Relaxed surfaces of FeB2 (Pmmn)

Miller indices refer to the conventional cell with roughly a = 4.5 Å, b = 2.8 Å, c = 3.8 Å. A slab's termination, or an adsorbate's site, needn't be the most stable one. Unless it was free, the lattice is the bulk crystal's, which may come from another functional.

A (110) slab (32 B and 16 Fe atoms), relaxed in r2SCAN:
48
Lattice="5.177 0 0 0 7.4748 0 0 0 22.175" pbc="T T F"
B 3.393 1.304 7.225
B 0.804 2.434 7.225
B 3.393 5.041 7.225
B 0.804 6.171 7.225
Fe 1.594 0.563 7.646
Fe 4.183 3.175 7.646
Fe 1.594 4.3 7.646
Fe 4.183 6.912 7.646
B 4.935 1.31 7.916
B 2.347 2.427 7.916
B 4.935 5.048 7.916
B 2.347 6.165 7.916
B 1.95 1.348 9.428
B 4.539 2.39 9.428
B 1.95 5.085 9.428
B 4.539 6.127 9.428
Fe 0.107 0.554 9.926
Fe 2.695 3.184 9.926
Fe 0.107 4.291 9.926
Fe 2.695 6.921 9.926
B 3.447 1.342 10.394
B 0.859 2.396 10.394
B 3.447 5.079 10.394
B 0.859 6.133 10.394
B 0.413 1.342 11.781
B 3.001 2.396 11.781
B 0.413 5.079 11.781
B 3.001 6.133 11.781
Fe 3.754 0.554 12.249
Fe 1.165 3.184 12.249
Fe 3.754 4.291 12.249
Fe 1.165 6.921 12.249
B 1.91 1.348 12.747
B 4.499 2.39 12.747
B 1.91 5.085 12.747
B 4.499 6.127 12.747
B 4.102 1.31 14.259
B 1.514 2.427 14.259
B 4.102 5.048 14.259
B 1.514 6.165 14.259
Fe 2.266 0.563 14.529
Fe 4.855 3.175 14.529
Fe 2.266 4.3 14.529
Fe 4.855 6.912 14.529
B 0.468 1.304 14.95
B 3.056 2.434 14.95
B 0.468 5.041 14.95
B 3.056 6.171 14.95

A (110) slab with H added as an adsorbate (64 B, 32 Fe and 1 H atoms, net moment 2.3 μB), relaxed in r2SCAN with the first 48 atoms held:
97
Lattice="5.177 7.4748 0 -5.177 7.4748 0 0 0 22.175" pbc="T T F"
B 0.804 2.434 5.975
B -1.784 5.041 5.975
B 3.393 5.041 5.975
B 0.804 6.171 5.975
B -1.784 8.778 5.975
B 3.393 8.778 5.975
B 0.804 9.908 5.975
B 0.804 13.646 5.975
Fe -0.994 3.175 6.396
Fe 1.594 4.3 6.396
Fe -0.994 6.912 6.396
Fe 4.183 6.912 6.396
Fe -3.583 8.038 6.396
Fe 1.594 8.038 6.396
Fe -0.994 10.649 6.396
Fe 1.594 11.775 6.396
B -0.242 1.31 6.666
B -0.242 5.048 6.666
B -2.83 6.165 6.666
B 2.347 6.165 6.666
B -0.242 8.785 6.666
B -2.83 9.902 6.666
B 2.347 9.902 6.666
B -0.242 12.522 6.666
B -0.638 2.39 8.178
B -3.227 5.085 8.178
B 1.95 5.085 8.178
B -0.638 6.127 8.178
B -3.227 8.823 8.178
B 1.95 8.823 8.178
B -0.638 9.864 8.178
B -0.638 13.602 8.178
Fe 0.107 0.554 8.676
Fe 0.107 4.291 8.676
Fe -2.482 6.921 8.676
Fe 2.695 6.921 8.676
Fe 0.107 8.028 8.676
Fe -2.482 10.659 8.676
Fe 2.695 10.659 8.676
Fe 0.107 11.766 8.676
B 0.859 2.396 9.144
B -1.73 5.079 9.144
B 3.447 5.079 9.144
B 0.859 6.133 9.144
B -1.73 8.816 9.144
B 3.447 8.816 9.144
B 0.859 9.871 9.144
B 0.859 13.608 9.144
B 0.427 1.341 10.53
B 0.424 5.076 10.534
B -2.176 6.135 10.524
B 3.007 6.136 10.539
B 0.413 8.819 10.534
B -2.165 9.876 10.539
B 3.01 9.873 10.529
B 0.414 12.552 10.529
Fe 1.184 3.182 10.998
Fe -1.418 4.29 10.989
Fe -4.004 6.923 10.991
Fe 1.169 6.924 11.006
Fe -1.419 8.03 11.013
Fe 3.768 8.037 10.992
Fe 1.167 10.657 10.982
Fe -1.42 11.774 11.006
B -0.664 2.393 11.484
B -3.262 5.073 11.479
B 1.914 5.096 11.508
B -0.678 6.118 11.477
B -3.255 8.825 11.505
B 1.92 8.833 11.486
B -0.672 9.864 11.509
B -0.67 13.605 11.496
B -3.659 6.139 12.947
B 1.593 2.417 12.985
B -1.103 5.037 12.976
B -1.122 8.823 13.015
B 4.128 8.801 12.996
B 1.52 9.889 13.014
B -1.06 12.541 13.018
B 1.496 6.186 13.074
Fe -0.279 3.186 13.268
Fe -2.933 4.289 13.267
Fe 2.26 4.301 13.301
Fe -0.393 6.927 13.25
Fe -2.926 7.961 13.29
Fe 2.294 8.057 13.262
Fe -0.323 10.676 13.296
Fe -0.292 14.406 13.283
B 3.065 6.209 13.646
B 0.451 8.75 13.637
B 0.5 1.307 13.671
B 0.423 5.06 13.678
B -2.146 6.126 13.743
B 3.072 9.921 13.67
B 0.486 12.518 13.711
B -2.155 9.862 14.006
H -2.096 9.891 15.206
